Relaxed surfaces of CeRe4Al2 (Cmmm)

Miller indices refer to the conventional cell with roughly a = 4.2 Å, b = 14.4 Å, c = 4.2 Å. A slab's termination, or an adsorbate's site, needn't be the most stable one. Unless it was free, the lattice is the bulk crystal's, which may come from another functional.

A (010) slab (8 Al, 4 Ce and 16 Re atoms, net moment 0.9 μB), relaxed in r2SCAN:
28
Lattice="6.0334 0 0 0 6.0334 0 0 0 29.658" pbc="T T F"
Ce 0 0 8.249
Al 3.017 0 9.094
Al 0 3.017 9.094
Re 1.526 1.526 10.593
Re 4.513 1.521 10.578
Re 1.521 4.513 10.578
Re 4.507 4.507 10.593
Re 0 0 11.975
Re 3.017 0 12.019
Re 0 3.017 12.019
Re 3.017 3.017 12.023
Al 4.535 1.498 13.524
Al 1.498 4.535 13.524
Ce 1.508 1.508 14.829
Ce 4.525 4.525 14.829
Al 4.515 1.518 16.134
Al 1.518 4.515 16.134
Re 0 0 17.635
Re 3.017 0 17.639
Re 0 3.017 17.639
Re 3.017 3.017 17.682
Re 1.491 1.491 19.065
Re 4.537 1.496 19.08
Re 1.496 4.537 19.08
Re 4.543 4.543 19.065
Al 3.017 0 20.564
Al 0 3.017 20.564
Ce 3.017 3.017 21.409

A (010) slab (4 Al, 2 Ce and 8 Re atoms, net moment 0.1 μB), relaxed in r2SCAN with the first 5 atoms held:
14
Lattice="4.2663 0 0 0 4.2662 0 0 0 28.353" pbc="T T F"
Re 0 0 12.008
Re 2.133 2.133 12.025
Al 2.133 0 13.524
Ce 0 2.133 14.829
Al 2.133 0 16.134
Ce 0 0 8.214
Al 2.133 2.133 9.004
Re 2.133 0 10.578
Re 0 2.133 10.6
Re 2.133 2.133 17.614
Re 0 0 17.652
Re 0 2.133 19.044
Re 2.133 0 19.065
Al 2.133 2.133 20.545
